Relaxed structures from a DFT study of a neutral O atom on N's site in clean GaN(10-10)

They can include metastable forms and reference structures, such as a clean host or a free molecule. Learned potentials proposed many of the starting structures, and made any amorphous part.

A slab (Ga80H16N79O, net moment 1 μB), relaxed in r2SCAN+rVV10 with the first 48 atoms held:
176
Lattice="12.7076 0 0 0 10.3482 0 0 0 27.5" pbc="T T F"
H 0 4.658 6
H 3.177 4.658 6
H 6.354 4.658 6
H 9.531 4.658 6
H 0 9.832 6
H 3.177 9.832 6
H 6.354 9.832 6
H 9.531 9.832 6
H 0 2.281 6.529
H 3.177 2.281 6.529
H 6.354 2.281 6.529
H 9.531 2.281 6.529
H 0 7.455 6.529
H 3.177 7.455 6.529
H 6.354 7.455 6.529
H 9.531 7.455 6.529
Ga 0 0 7.483
Ga 3.177 0 7.483
Ga 6.354 0 7.483
Ga 9.531 0 7.483
N 0 1.949 7.483
N 3.177 1.949 7.483
N 6.354 1.949 7.483
N 9.531 1.949 7.483
Ga 0 5.174 7.483
Ga 3.177 5.174 7.483
Ga 6.354 5.174 7.483
Ga 9.531 5.174 7.483
N 0 7.123 7.483
N 3.177 7.123 7.483
N 6.354 7.123 7.483
N 9.531 7.123 7.483
Ga 1.589 2.587 8.4
Ga 4.765 2.587 8.4
Ga 7.942 2.587 8.4
Ga 11.119 2.587 8.4
N 1.589 4.536 8.4
N 4.765 4.536 8.4
N 7.942 4.536 8.4
N 11.119 4.536 8.4
Ga 1.589 7.761 8.4
Ga 4.765 7.761 8.4
Ga 7.942 7.761 8.4
Ga 11.119 7.761 8.4
N 1.589 9.71 8.4
N 4.765 9.71 8.4
N 7.942 9.71 8.4
N 11.119 9.71 8.4
N 1.587 1.931 10.217
N 4.765 1.931 10.217
N 7.943 1.931 10.217
N 11.119 1.931 10.218
Ga 1.587 5.148 10.229
Ga 4.765 5.148 10.229
Ga 7.944 5.148 10.229
Ga 11.119 5.147 10.23
N 1.587 7.105 10.217
N 4.765 7.105 10.217
N 7.943 7.105 10.217
N 11.119 7.105 10.218
Ga 1.588 10.322 10.23
Ga 4.765 10.322 10.23
Ga 7.943 10.322 10.23
Ga 11.119 10.322 10.23
Ga 0 2.571 11.148
Ga 3.176 2.571 11.145
Ga 6.355 2.571 11.145
Ga 9.531 2.571 11.148
Ga -0.001 7.746 11.146
Ga 3.176 7.746 11.144
Ga 6.355 7.746 11.144
Ga 9.531 7.746 11.146
N -0.001 4.518 11.158
N 3.176 4.518 11.154
N 6.355 4.518 11.154
N 9.532 4.518 11.158
N 0 9.693 11.158
N 3.177 9.693 11.156
N 6.354 9.693 11.156
N 9.531 9.693 11.158
N 0 1.93 12.983
N 3.176 1.93 12.977
N 6.355 1.93 12.977
N 9.53 1.93 12.983
Ga 3.175 5.152 12.984
Ga 6.356 5.152 12.984
Ga 9.533 5.151 12.991
Ga 12.706 5.151 12.991
N -0.001 7.103 12.981
N 3.176 7.104 12.978
N 6.355 7.104 12.978
N 9.531 7.103 12.981
Ga 0 10.327 12.992
Ga 3.176 10.327 12.989
Ga 6.355 10.327 12.989
Ga 9.531 10.327 12.992
Ga 1.592 2.57 13.898
Ga 4.765 2.57 13.89
Ga 7.939 2.57 13.898
Ga 11.119 2.571 13.896
N 1.588 4.518 13.902
N 4.765 4.518 13.893
N 7.942 4.518 13.902
N 11.119 4.519 13.911
Ga 1.588 7.748 13.891
Ga 4.765 7.75 13.884
Ga 7.943 7.748 13.891
Ga 11.119 7.746 13.894
N 1.588 9.694 13.906
N 4.765 9.693 13.902
N 7.942 9.694 13.906
N 11.119 9.693 13.908
N 1.598 1.931 15.74
N 4.765 1.924 15.724
N 7.933 1.931 15.74
N 11.119 1.927 15.74
Ga 1.583 5.141 15.745
Ga 4.765 5.148 15.729
Ga 7.948 5.141 15.745
N 1.589 7.098 15.734
N 4.765 7.103 15.727
N 7.942 7.098 15.734
N 11.119 7.099 15.737
Ga 11.119 5.141 15.763
Ga 1.589 10.324 15.757
Ga 4.765 10.32 15.752
Ga 7.941 10.324 15.757
Ga 11.119 10.318 15.758
Ga 0.006 2.583 16.614
Ga 3.202 2.575 16.641
Ga 6.329 2.575 16.641
Ga 9.525 2.583 16.614
N 3.184 4.521 16.636
N 6.346 4.521 16.636
Ga 0.001 7.762 16.611
Ga 3.178 7.769 16.601
Ga 6.353 7.768 16.601
Ga 9.53 7.762 16.611
N 0.004 4.522 16.666
N 9.527 4.522 16.666
N 0.001 9.698 16.66
N 3.177 9.7 16.658
N 6.353 9.7 16.658
N 9.53 9.698 16.659
N 0.001 1.907 18.513
N 3.199 1.933 18.505
N 6.332 1.933 18.505
N 9.529 1.907 18.513
Ga 3.143 5.126 18.504
Ga 6.388 5.126 18.504
N 0.004 7.076 18.507
N 3.186 7.062 18.503
N 6.345 7.062 18.503
N 9.526 7.076 18.507
Ga 0.007 5.131 18.597
Ga 9.524 5.131 18.597
Ga 0.002 10.307 18.59
Ga 3.178 10.336 18.588
Ga 6.353 10.336 18.587
Ga 9.529 10.308 18.59
Ga 1.604 2.709 19.141
Ga 7.926 2.709 19.141
Ga 11.119 2.722 19.144
Ga 1.596 7.897 19.137
Ga 4.765 7.908 19.122
Ga 7.935 7.897 19.137
Ga 11.119 7.895 19.14
O 4.765 4.479 19.201
N 1.612 4.51 19.389
N 7.918 4.51 19.389
N 11.119 4.516 19.392
N 1.595 9.687 19.379
N 4.765 9.691 19.371
N 7.936 9.687 19.379
N 11.119 9.686 19.386
Ga 4.765 2.567 19.545

A slab (Ga80H16N79O, net moment 1 μB), relaxed in r2SCAN+rVV10 with the first 48 atoms held:
176
Lattice="12.7076 0 0 0 10.3482 0 0 0 27.5" pbc="T T F"
H 0 4.658 6
H 3.177 4.658 6
H 6.354 4.658 6
H 9.531 4.658 6
H 0 9.832 6
H 3.177 9.832 6
H 6.354 9.832 6
H 9.531 9.832 6
H 0 2.281 6.529
H 3.177 2.281 6.529
H 6.354 2.281 6.529
H 9.531 2.281 6.529
H 0 7.455 6.529
H 3.177 7.455 6.529
H 6.354 7.455 6.529
H 9.531 7.455 6.529
Ga 0 0 7.483
Ga 3.177 0 7.483
Ga 6.354 0 7.483
Ga 9.531 0 7.483
N 0 1.949 7.483
N 3.177 1.949 7.483
N 6.354 1.949 7.483
N 9.531 1.949 7.483
Ga 0 5.174 7.483
Ga 3.177 5.174 7.483
Ga 6.354 5.174 7.483
Ga 9.531 5.174 7.483
N 0 7.123 7.483
N 3.177 7.123 7.483
N 6.354 7.123 7.483
N 9.531 7.123 7.483
Ga 1.589 2.587 8.4
Ga 4.765 2.587 8.4
Ga 7.942 2.587 8.4
Ga 11.119 2.587 8.4
N 1.589 4.536 8.4
N 4.765 4.536 8.4
N 7.942 4.536 8.4
N 11.119 4.536 8.4
Ga 1.589 7.761 8.4
Ga 4.765 7.761 8.4
Ga 7.942 7.761 8.4
Ga 11.119 7.761 8.4
N 1.589 9.71 8.4
N 4.765 9.71 8.4
N 7.942 9.71 8.4
N 11.119 9.71 8.4
N 1.588 1.931 10.218
N 4.765 1.931 10.218
N 7.944 1.931 10.218
N 11.12 1.931 10.218
Ga 1.588 5.148 10.23
Ga 4.765 5.148 10.229
Ga 7.943 5.148 10.229
Ga 11.119 5.148 10.23
N 1.588 7.105 10.217
N 4.765 7.105 10.217
N 7.943 7.105 10.217
N 11.119 7.105 10.217
Ga 1.588 10.322 10.23
Ga 4.765 10.322 10.229
Ga 7.943 10.322 10.23
Ga 11.119 10.322 10.23
Ga -0.001 2.571 11.147
Ga 3.176 2.571 11.145
Ga 6.355 2.571 11.144
Ga 9.533 2.571 11.148
Ga -0.001 7.745 11.146
Ga 3.176 7.746 11.144
Ga 6.354 7.745 11.144
Ga 9.531 7.745 11.146
N 0 4.518 11.157
N 3.177 4.518 11.156
N 6.354 4.518 11.156
N 9.53 4.518 11.157
N 0 9.692 11.157
N 3.177 9.693 11.157
N 6.354 9.692 11.156
N 9.531 9.693 11.158
N -0.001 1.928 12.98
N 3.175 1.931 12.981
N 6.356 1.929 12.978
N 9.535 1.93 12.983
Ga 3.175 5.152 12.988
Ga 6.355 5.153 12.987
Ga 9.531 5.151 12.99
Ga 12.705 5.152 12.99
N -0.001 7.103 12.979
N 3.176 7.104 12.978
N 6.354 7.104 12.978
N 9.53 7.103 12.979
Ga 3.175 10.327 12.989
Ga 6.356 10.326 12.988
Ga 9.533 10.327 12.991
Ga 12.706 10.326 12.99
Ga 1.583 2.572 13.892
Ga 4.768 2.574 13.883
Ga 7.946 2.572 13.891
Ga 11.125 2.571 13.905
N 1.588 4.519 13.904
N 4.766 4.519 13.902
N 7.941 4.518 13.904
N 11.118 4.518 13.903
Ga 1.587 7.747 13.89
Ga 4.765 7.747 13.887
Ga 7.943 7.746 13.891
Ga 11.118 7.747 13.894
N 1.588 9.693 13.904
N 4.765 9.693 13.901
N 7.943 9.692 13.904
N 11.119 9.693 13.908
N 1.587 1.922 15.738
N 4.765 1.928 15.73
N 7.944 1.925 15.733
N 11.136 1.93 15.747
Ga 4.766 5.147 15.749
N 1.588 7.103 15.733
N 4.764 7.102 15.73
N 7.94 7.099 15.734
N 11.117 7.098 15.733
Ga 4.769 10.32 15.747
Ga 1.58 5.147 15.754
Ga 7.944 5.142 15.754
Ga 11.118 5.139 15.755
Ga 1.579 10.316 15.753
Ga 7.947 10.316 15.753
Ga 11.122 10.324 15.76
Ga 3.164 2.609 16.562
Ga 6.356 2.589 16.6
Ga 9.539 2.583 16.611
N 3.178 4.522 16.65
N 12.705 4.525 16.649
Ga 3.176 7.758 16.609
Ga 6.353 7.758 16.607
Ga 9.531 7.759 16.61
Ga 12.703 7.761 16.613
Ga 0.024 2.589 16.668
N 6.351 4.524 16.656
N 9.527 4.52 16.656
N -0.001 9.697 16.662
N 3.178 9.706 16.651
N 6.354 9.695 16.652
N 9.531 9.696 16.658
O 3.241 1.895 18.414
N 0.021 1.917 18.529
N 6.355 1.893 18.497
N 9.524 1.898 18.504
N 3.18 7.069 18.499
N 6.344 7.077 18.509
N 9.527 7.074 18.502
N 12.701 7.067 18.5
Ga 0.003 5.109 18.576
Ga 3.146 5.106 18.583
Ga 6.345 5.13 18.583
Ga 9.529 5.128 18.587
Ga 3.171 10.271 18.565
Ga 6.362 10.297 18.574
Ga 9.533 10.302 18.59
Ga 12.703 10.329 18.597
Ga 4.794 2.712 19.147
Ga 7.946 2.721 19.139
Ga 11.123 2.711 19.14
Ga 1.581 7.879 19.131
Ga 4.757 7.902 19.139
Ga 7.942 7.889 19.141
Ga 11.12 7.89 19.139
N 1.581 4.496 19.354
N 4.746 4.492 19.371
N 7.931 4.512 19.383
N 11.113 4.506 19.379
N 1.591 9.679 19.36
N 4.762 9.704 19.375
N 7.94 9.681 19.385
N 11.119 9.681 19.388
Ga 1.509 2.666 19.626

A slab (Ga80H16N79O, net moment 1 μB), relaxed in r2SCAN+rVV10 with the first 48 atoms held:
176
Lattice="12.7076 0 0 0 10.3482 0 0 0 27.5" pbc="T T F"
H 0 4.658 6
H 3.177 4.658 6
H 6.354 4.658 6
H 9.531 4.658 6
H 0 9.832 6
H 3.177 9.832 6
H 6.354 9.832 6
H 9.531 9.832 6
H 0 2.281 6.529
H 3.177 2.281 6.529
H 6.354 2.281 6.529
H 9.531 2.281 6.529
H 0 7.455 6.529
H 3.177 7.455 6.529
H 6.354 7.455 6.529
H 9.531 7.455 6.529
Ga 0 0 7.483
Ga 3.177 0 7.483
Ga 6.354 0 7.483
Ga 9.531 0 7.483
N 0 1.949 7.483
N 3.177 1.949 7.483
N 6.354 1.949 7.483
N 9.531 1.949 7.483
Ga 0 5.174 7.483
Ga 3.177 5.174 7.483
Ga 6.354 5.174 7.483
Ga 9.531 5.174 7.483
N 0 7.123 7.483
N 3.177 7.123 7.483
N 6.354 7.123 7.483
N 9.531 7.123 7.483
Ga 1.589 2.587 8.4
Ga 4.765 2.587 8.4
Ga 7.942 2.587 8.4
Ga 11.119 2.587 8.4
N 1.589 4.536 8.4
N 4.765 4.536 8.4
N 7.942 4.536 8.4
N 11.119 4.536 8.4
Ga 1.589 7.761 8.4
Ga 4.765 7.761 8.4
Ga 7.942 7.761 8.4
Ga 11.119 7.761 8.4
N 1.589 9.71 8.4
N 4.765 9.71 8.4
N 7.942 9.71 8.4
N 11.119 9.71 8.4
N 1.588 1.931 10.217
N 4.766 1.931 10.217
N 7.943 1.931 10.218
N 11.119 1.931 10.217
Ga 1.588 5.148 10.228
Ga 4.766 5.148 10.228
Ga 7.943 5.148 10.229
Ga 11.118 5.148 10.23
N 1.589 7.105 10.218
N 4.765 7.105 10.218
N 7.942 7.105 10.218
N 11.12 7.105 10.218
Ga 1.588 10.322 10.23
Ga 4.766 10.322 10.23
Ga 7.943 10.322 10.23
Ga 11.119 10.322 10.23
Ga -0.001 2.569 11.146
Ga 3.177 2.57 11.144
Ga 6.354 2.57 11.146
Ga 9.531 2.571 11.149
Ga 0 7.746 11.147
Ga 3.177 7.748 11.143
Ga 6.354 7.747 11.146
Ga 9.531 7.746 11.147
N 0.001 4.518 11.156
N 3.177 4.518 11.154
N 6.353 4.518 11.156
N 9.53 4.518 11.157
N 0 9.693 11.158
N 3.177 9.693 11.157
N 6.354 9.693 11.158
N 9.531 9.693 11.158
N 0.001 1.929 12.978
N 3.176 1.929 12.977
N 6.353 1.931 12.981
N 9.532 1.931 12.982
Ga 3.176 5.157 12.98
Ga 6.359 5.153 12.983
Ga 9.531 5.152 12.99
Ga 12.703 5.152 12.985
N 0.002 7.103 12.982
N 3.177 7.105 12.978
N 6.352 7.104 12.981
N 9.53 7.103 12.979
Ga 3.176 10.326 12.991
Ga 6.355 10.327 12.992
Ga 9.532 10.328 12.992
Ga 12.706 10.326 12.992
Ga 1.587 2.567 13.892
Ga 4.761 2.567 13.892
Ga 7.944 2.571 13.896
Ga 11.123 2.57 13.904
N 1.595 4.517 13.901
N 4.761 4.517 13.899
N 7.939 4.519 13.905
N 11.12 4.518 13.902
Ga 1.59 7.749 13.892
Ga 7.943 7.748 13.893
Ga 11.119 7.748 13.894
Ga 4.763 7.751 13.89
N 1.589 9.693 13.908
N 4.765 9.695 13.908
N 7.942 9.693 13.905
N 11.119 9.693 13.906
N 1.587 1.935 15.729
N 4.755 1.944 15.737
N 7.943 1.929 15.737
N 11.13 1.93 15.739
Ga 1.54 5.152 15.725
Ga 4.81 5.154 15.718
N 1.599 7.087 15.739
N 4.758 7.088 15.738
N 7.939 7.1 15.733
N 11.12 7.096 15.731
Ga 7.947 5.143 15.755
Ga 11.117 5.138 15.754
Ga 1.584 10.317 15.762
Ga 4.762 10.324 15.759
Ga 7.946 10.319 15.757
Ga 11.123 10.324 15.761
Ga 6.354 2.579 16.617
Ga 9.541 2.581 16.619
N 0.007 4.517 16.647
O 3.181 4.491 16.557
Ga 3.177 7.764 16.621
Ga 6.356 7.767 16.613
Ga 9.533 7.763 16.611
Ga 12.704 7.763 16.616
Ga 3.151 2.515 16.657
Ga 0.018 2.575 16.668
N 6.343 4.522 16.658
N 9.529 4.521 16.655
N 0.001 9.695 16.658
N 3.178 9.697 16.66
N 6.352 9.702 16.655
N 9.532 9.699 16.658
N 0.014 1.917 18.51
N 3.161 1.93 18.497
N 6.359 1.915 18.507
N 9.531 1.91 18.511
N 3.188 7.075 18.512
N 6.354 7.089 18.502
N 9.531 7.081 18.499
N 12.702 7.07 18.493
Ga 0.007 5.117 18.58
Ga 6.364 5.147 18.584
Ga 9.539 5.135 18.589
Ga 0.001 10.337 18.607
Ga 3.169 10.339 18.607
Ga 6.358 10.32 18.591
Ga 9.537 10.315 18.595
Ga 3.162 5.173 18.818
Ga 4.748 2.703 19.133
Ga 7.949 2.731 19.143
Ga 11.141 2.714 19.149
Ga 1.576 7.893 19.13
Ga 4.772 7.922 19.142
Ga 7.949 7.903 19.139
Ga 11.123 7.897 19.139
N 1.576 4.484 19.331
N 4.786 4.503 19.369
N 7.943 4.525 19.38
N 11.12 4.513 19.375
N 1.589 9.675 19.371
N 4.766 9.709 19.387
N 7.943 9.694 19.385
N 11.12 9.686 19.388
Ga 1.58 2.615 19.564

A slab (Ga80H16N79O, net moment 1 μB), relaxed in r2SCAN+rVV10 with the first 48 atoms held:
176
Lattice="12.7076 0 0 0 10.3482 0 0 0 27.5" pbc="T T F"
H 0 4.658 6
H 3.177 4.658 6
H 6.354 4.658 6
H 9.531 4.658 6
H 0 9.832 6
H 3.177 9.832 6
H 6.354 9.832 6
H 9.531 9.832 6
H 0 2.281 6.529
H 3.177 2.281 6.529
H 6.354 2.281 6.529
H 9.531 2.281 6.529
H 0 7.455 6.529
H 3.177 7.455 6.529
H 6.354 7.455 6.529
H 9.531 7.455 6.529
Ga 0 0 7.483
Ga 3.177 0 7.483
Ga 6.354 0 7.483
Ga 9.531 0 7.483
N 0 1.949 7.483
N 3.177 1.949 7.483
N 6.354 1.949 7.483
N 9.531 1.949 7.483
Ga 0 5.174 7.483
Ga 3.177 5.174 7.483
Ga 6.354 5.174 7.483
Ga 9.531 5.174 7.483
N 0 7.123 7.483
N 3.177 7.123 7.483
N 6.354 7.123 7.483
N 9.531 7.123 7.483
Ga 1.589 2.587 8.4
Ga 4.765 2.587 8.4
Ga 7.942 2.587 8.4
Ga 11.119 2.587 8.4
N 1.589 4.536 8.4
N 4.765 4.536 8.4
N 7.942 4.536 8.4
N 11.119 4.536 8.4
Ga 1.589 7.761 8.4
Ga 4.765 7.761 8.4
Ga 7.942 7.761 8.4
Ga 11.119 7.761 8.4
N 1.589 9.71 8.4
N 4.765 9.71 8.4
N 7.942 9.71 8.4
N 11.119 9.71 8.4
N 1.589 1.93 10.219
N 4.765 1.931 10.22
N 7.942 1.93 10.219
N 11.119 1.93 10.217
Ga 1.587 5.148 10.23
Ga 4.765 5.148 10.229
Ga 7.944 5.148 10.23
Ga 11.119 5.148 10.229
N 1.589 7.105 10.217
N 4.765 7.105 10.217
N 7.942 7.105 10.217
N 11.119 7.105 10.216
Ga 1.586 10.32 10.23
Ga 4.765 10.322 10.23
Ga 7.944 10.32 10.23
Ga 11.119 10.322 10.23
Ga 3.174 2.572 11.142
Ga 6.357 2.572 11.142
Ga 9.533 2.571 11.149
Ga 12.706 2.571 11.149
Ga -0.001 7.745 11.146
Ga 3.176 7.745 11.144
Ga 6.355 7.745 11.144
Ga 9.532 7.745 11.146
N 0 4.518 11.154
N 3.177 4.518 11.157
N 6.353 4.518 11.157
N 9.531 4.518 11.154
N 0 9.692 11.157
N 3.178 9.694 11.157
N 6.353 9.694 11.157
N 9.531 9.692 11.156
N 0.002 1.928 12.981
N 3.178 1.927 12.989
N 6.353 1.927 12.989
N 9.529 1.928 12.981
Ga 3.17 5.156 12.989
Ga 6.361 5.156 12.989
Ga 9.534 5.152 12.989
Ga 12.704 5.152 12.989
N 0 7.103 12.977
N 3.178 7.106 12.978
N 6.352 7.106 12.978
N 9.531 7.103 12.977
Ga 3.168 10.321 12.99
Ga 6.363 10.321 12.99
Ga 9.533 10.325 12.992
Ga 12.705 10.325 12.992
Ga 4.765 2.596 13.829
Ga 1.583 2.577 13.901
Ga 7.948 2.577 13.901
Ga 11.119 2.57 13.899
N 1.587 4.52 13.897
N 4.765 4.514 13.904
N 7.944 4.52 13.897
N 11.119 4.515 13.901
Ga 1.585 7.744 13.895
Ga 4.765 7.743 13.892
Ga 7.946 7.744 13.895
Ga 11.119 7.744 13.895
N 1.587 9.691 13.904
N 4.765 9.706 13.905
N 7.943 9.691 13.904
N 11.119 9.69 13.904
N 1.608 1.924 15.731
O 4.765 1.922 15.723
N 7.923 1.923 15.731
N 11.119 1.921 15.736
N 1.588 7.096 15.729
N 4.765 7.104 15.729
N 7.943 7.096 15.729
N 11.119 7.094 15.73
Ga 1.587 5.138 15.753
Ga 4.765 5.147 15.761
Ga 7.944 5.138 15.753
Ga 11.119 5.136 15.757
Ga 4.765 10.229 15.764
Ga 1.586 10.316 15.759
Ga 7.945 10.316 15.759
Ga 11.119 10.312 15.761
Ga 0.004 2.577 16.624
Ga 9.527 2.577 16.624
N 0.001 4.514 16.649
N 3.183 4.508 16.632
N 6.348 4.508 16.632
N 9.529 4.514 16.649
Ga -0.001 7.753 16.615
Ga 3.171 7.752 16.62
Ga 6.36 7.752 16.62
Ga 9.532 7.753 16.615
Ga 3.141 2.598 16.7
Ga 6.389 2.597 16.699
N 0.001 9.692 16.656
N 3.176 9.704 16.657
N 6.355 9.704 16.657
N 9.53 9.692 16.656
N 0.001 1.898 18.51
N 3.202 1.905 18.5
N 6.328 1.906 18.499
N 9.529 1.897 18.509
N 0 7.069 18.499
N 3.165 7.057 18.486
N 6.365 7.057 18.485
N 9.531 7.069 18.499
Ga 0.004 5.122 18.589
Ga 3.195 5.101 18.599
Ga 6.334 5.101 18.598
Ga 9.526 5.122 18.588
Ga 0.002 10.302 18.596
Ga 3.186 10.323 18.623
Ga 6.345 10.323 18.623
Ga 9.529 10.302 18.596
Ga 11.119 2.715 19.147
Ga 1.592 7.885 19.14
Ga 4.765 7.851 19.131
Ga 7.939 7.885 19.14
Ga 11.119 7.885 19.141
Ga 1.609 2.697 19.164
Ga 7.922 2.697 19.162
N 1.588 4.495 19.369
N 4.765 4.503 19.361
N 7.942 4.496 19.368
N 11.119 4.509 19.377
N 4.765 9.639 19.367
N 1.589 9.676 19.382
N 7.941 9.676 19.382
N 11.119 9.677 19.382
Ga 4.765 2.643 19.571

A slab (Ga80H16N79O, net moment 1 μB), relaxed in r2SCAN+rVV10 with the first 48 atoms held:
176
Lattice="12.7076 0 0 0 10.3482 0 0 0 27.5" pbc="T T F"
H 0 4.658 6
H 3.177 4.658 6
H 6.354 4.658 6
H 9.531 4.658 6
H 0 9.832 6
H 3.177 9.832 6
H 6.354 9.832 6
H 9.531 9.832 6
H 0 2.281 6.529
H 3.177 2.281 6.529
H 6.354 2.281 6.529
H 9.531 2.281 6.529
H 0 7.455 6.529
H 3.177 7.455 6.529
H 6.354 7.455 6.529
H 9.531 7.455 6.529
Ga 0 0 7.483
Ga 3.177 0 7.483
Ga 6.354 0 7.483
Ga 9.531 0 7.483
N 0 1.949 7.483
N 3.177 1.949 7.483
N 6.354 1.949 7.483
N 9.531 1.949 7.483
Ga 0 5.174 7.483
Ga 3.177 5.174 7.483
Ga 6.354 5.174 7.483
Ga 9.531 5.174 7.483
N 0 7.123 7.483
N 3.177 7.123 7.483
N 6.354 7.123 7.483
N 9.531 7.123 7.483
Ga 1.589 2.587 8.4
Ga 4.765 2.587 8.4
Ga 7.942 2.587 8.4
Ga 11.119 2.587 8.4
N 1.589 4.536 8.4
N 4.765 4.536 8.4
N 7.942 4.536 8.4
N 11.119 4.536 8.4
Ga 1.589 7.761 8.4
Ga 4.765 7.761 8.4
Ga 7.942 7.761 8.4
Ga 11.119 7.761 8.4
N 1.589 9.71 8.4
N 4.765 9.71 8.4
N 7.942 9.71 8.4
N 11.119 9.71 8.4
N 1.589 1.93 10.219
N 4.765 1.932 10.22
N 7.942 1.93 10.219
N 11.12 1.93 10.217
Ga 1.587 5.148 10.23
Ga 4.765 5.149 10.229
Ga 7.944 5.148 10.229
Ga 11.12 5.148 10.23
N 1.589 7.105 10.217
N 4.765 7.105 10.217
N 7.942 7.105 10.217
N 11.119 7.105 10.216
Ga 1.586 10.32 10.23
Ga 4.765 10.322 10.23
Ga 7.945 10.321 10.23
Ga 11.12 10.321 10.23
Ga 3.173 2.572 11.143
Ga 6.357 2.572 11.141
Ga 9.534 2.571 11.148
Ga 12.706 2.571 11.149
Ga -0.001 7.745 11.147
Ga 3.176 7.745 11.145
Ga 6.354 7.746 11.143
Ga 9.532 7.745 11.146
N 0 4.518 11.155
N 3.178 4.518 11.158
N 6.353 4.518 11.157
N 9.53 4.518 11.154
N 0 9.692 11.157
N 3.178 9.694 11.158
N 6.353 9.694 11.157
N 9.531 9.692 11.156
N 0.002 1.928 12.979
N 3.177 1.927 12.99
N 6.354 1.928 12.989
N 9.531 1.928 12.979
Ga 3.169 5.156 12.99
Ga 6.36 5.157 12.988
Ga 9.535 5.152 12.988
Ga 12.704 5.151 12.991
N 0 7.102 12.977
N 3.179 7.106 12.978
N 6.352 7.106 12.977
N 9.53 7.103 12.976
Ga 3.167 10.321 12.99
Ga 6.362 10.322 12.989
Ga 9.536 10.325 12.992
Ga 12.705 10.324 12.993
Ga 4.763 2.594 13.831
Ga 1.58 2.577 13.904
Ga 7.952 2.577 13.893
Ga 11.123 2.57 13.904
N 1.588 4.519 13.899
N 4.767 4.513 13.904
N 7.942 4.52 13.899
N 11.117 4.515 13.898
Ga 1.585 7.744 13.897
Ga 4.765 7.744 13.891
Ga 7.946 7.744 13.893
Ga 11.119 7.744 13.896
N 1.588 9.69 13.905
N 4.766 9.707 13.905
N 7.943 9.691 13.903
N 11.119 9.69 13.905
N 1.596 1.916 15.728
O 4.774 1.926 15.721
N 7.932 1.921 15.729
N 11.125 1.922 15.735
N 1.589 7.096 15.731
N 4.766 7.103 15.729
N 7.94 7.098 15.731
N 11.117 7.092 15.728
Ga 1.581 5.139 15.758
Ga 4.759 5.145 15.757
Ga 7.947 5.142 15.753
Ga 11.122 5.133 15.757
Ga 4.759 10.241 15.761
Ga 1.579 10.31 15.763
Ga 7.952 10.311 15.755
Ga 11.125 10.316 15.763
Ga 9.543 2.578 16.621
N 3.184 4.51 16.638
N 6.346 4.511 16.642
N 9.525 4.515 16.65
N 12.706 4.511 16.642
Ga 3.171 7.753 16.62
Ga 6.357 7.754 16.616
Ga 9.535 7.754 16.614
Ga 12.704 7.753 16.619
Ga 0.013 2.574 16.668
Ga 3.077 2.605 16.715
Ga 6.401 2.599 16.652
N -0.001 9.688 16.659
N 3.177 9.703 16.657
N 6.353 9.709 16.654
N 9.53 9.692 16.656
N 0.018 1.905 18.51
N 3.182 1.901 18.499
N 6.35 1.904 18.495
N 9.53 1.898 18.507
N 3.187 7.061 18.488
N 6.356 7.076 18.495
N 9.53 7.071 18.499
N 12.698 7.054 18.49
Ga 0.016 5.096 18.588
Ga 3.158 5.107 18.604
Ga 6.349 5.131 18.597
Ga 9.539 5.124 18.589
Ga 0.007 10.323 18.612
Ga 3.169 10.321 18.622
Ga 6.351 10.305 18.604
Ga 9.539 10.303 18.595
Ga 1.583 7.856 19.132
Ga 4.759 7.885 19.14
Ga 7.947 7.89 19.14
Ga 11.127 7.883 19.141
Ga 4.745 2.714 19.157
Ga 7.952 2.715 19.153
Ga 11.145 2.702 19.15
N 1.589 4.493 19.352
N 4.769 4.51 19.379
N 7.941 4.509 19.374
N 11.117 4.499 19.374
N 1.589 9.644 19.366
N 4.767 9.676 19.386
N 7.943 9.683 19.38
N 11.12 9.673 19.386
Ga 1.584 2.633 19.565
